Relaxed structures from a DFT study of the aqueous cleavage of the Si-O bond of Si(OH)3-OSi(OH)3 (a cluster model of SiO2) by acetic acid; 3 further explicit waters

They can include metastable forms and fragments. Learned potentials proposed many of the starting structures.

The reactants' complex (2 C, 16 H, 12 O and 2 Si atoms, singlet), relaxed in B3LYP-D4 in a continuum of water:
32
pbc="F F F"
O 0.908 -2.452 -0.315
Si -0.651 -2.311 -0.74
O -1.678 -3.085 0.296
O -0.716 -2.958 -2.236
O -1.168 -0.777 -0.71
Si -1.203 0.75 -0.133
O -2.288 0.827 1.075
O 0.32 1.172 0.328
O -1.653 1.82 -1.265
O 2.033 2.514 -1.176
C 1.562 3.046 -2.288
C 2.601 3.749 -3.109
O 0.379 2.964 -2.62
O -2.47 -1.521 2.423
O 1.543 -0.767 1.692
O -0.072 -1.303 3.759
H 1.229 -1.897 0.444
H -1.548 -4.032 0.462
H -1.58 -3.098 -2.652
H -2.434 0.005 1.61
H 1.331 2.026 -0.644
H -0.924 2.247 -1.785
H 0.842 0.518 0.871
H 2.144 4.227 -3.983
H 3.357 3.017 -3.435
H 3.117 4.499 -2.489
H -3.296 -1.78 2.861
H -2.307 -2.192 1.719
H 2.46 -0.655 1.986
H 1.004 -0.983 2.505
H 0.12 -2.146 4.198
H -0.964 -1.423 3.351

The products' complex (2 C, 16 H, 12 O and 2 Si atoms, singlet), relaxed in B3LYP-D4 in a continuum of water:
32
pbc="F F F"
O 3.558 -1.545 -0.996
Si 2.049 -0.952 -0.791
O 1.164 -2.195 -0.229
O 1.555 -0.384 -2.244
O 1.979 0.322 0.245
Si -1.486 1.297 -0.216
O -2.054 0.42 1.017
O -2.518 2.486 -0.607
O -0.063 2.028 0.056
O -1.189 0.264 -1.53
C -2.144 -0.476 -2.135
C -1.61 -1.427 -3.157
O -3.318 -0.344 -1.839
O 1.507 0.13 2.86
O 0.332 2.574 2.845
O -0.411 -1.505 1.875
H 4.216 -1 -1.453
H 0.541 -2.026 0.522
H 0.654 -0.012 -2.258
H -1.498 -0.328 1.371
H 0.259 -1.008 2.409
H 0.755 1.46 0.079
H -3.455 2.275 -0.737
H -1.021 -0.874 -3.904
H -2.431 -1.966 -3.643
H -0.929 -2.136 -2.663
H 1.948 0.176 1.23
H 2.163 -0.017 3.558
H 0.176 2.577 1.878
H 1.136 1.041 2.996
H -0.769 -2.195 2.453
H 0.904 3.339 3.011

An intermediate (2 C, 16 H, 12 O and 2 Si atoms, singlet), relaxed in B3LYP-D4 in a continuum of water:
32
pbc="F F F"
O -0.03 -1.921 0.835
Si -1.347 -1.08 0.363
O -2.454 -0.904 1.572
O -2.11 -1.933 -0.805
O -0.96 0.438 -0.03
Si 0.181 1.295 -0.879
O 1.783 1.004 -0.524
O -0.274 2.273 -2.142
O 0.06 2.61 0.278
O 2.293 -0.868 -2.274
C 1.096 -0.953 -2.616
C 0.637 -2.016 -3.581
O 0.168 -0.178 -2.159
O 0.282 1.915 2.66
O -2.042 1.113 3.39
O 1.776 -0.148 1.951
H 0.666 -1.419 1.323
H -2.866 -1.696 1.949
H -1.617 -2.128 -1.616
H 2.193 0.321 -1.121
H -0.296 1.83 -3.002
H 0.62 3.376 0.084
H 2.002 0.264 1.078
H 0.132 -2.809 -3.004
H -0.096 -1.603 -4.289
H 1.486 -2.456 -4.117
H 0.171 2.26 1.658
H -0.638 1.59 2.984
H -2.055 0.747 4.288
H -2.252 0.356 2.791
H 0.877 1.108 2.582
H 2.616 -0.386 2.374

An intermediate (2 C, 16 H, 12 O and 2 Si atoms, singlet), relaxed in B3LYP-D4 in a continuum of water:
32
pbc="F F F"
O 2.06 -1.126 -2.805
Si 1.724 -1.476 -1.256
O 3.123 -1.973 -0.593
O 0.527 -2.57 -1.151
O 1.264 -0.099 -0.4
Si -0.29 0.944 -0.575
O -0.925 0.132 0.725
O -0.392 0.309 -2.105
O 0.671 2.264 -0.29
O -1.754 1.988 -0.861
C -2.919 2.077 -0.276
C -3.847 3.09 -0.885
O -3.239 1.386 0.702
O 2.636 0.365 1.671
O -0.201 -2.371 1.463
O 2.479 -2.321 2.073
H 1.36 -0.635 -3.269
H 3.074 -2.233 0.358
H 0.148 -2.688 -0.245
H -1.841 0.439 0.944
H 1.501 -2.457 2.032
H 0.195 3.106 -0.25
H -1.177 0.562 -2.612
H -3.373 4.083 -0.847
H -4.807 3.111 -0.357
H -4.005 2.843 -1.947
H 2.14 0.903 2.308
H 2.67 -0.545 2.055
H -0.537 -1.45 1.317
H 1.832 0.141 0.442
H 2.82 -2.939 2.737
H -0.916 -2.859 1.899
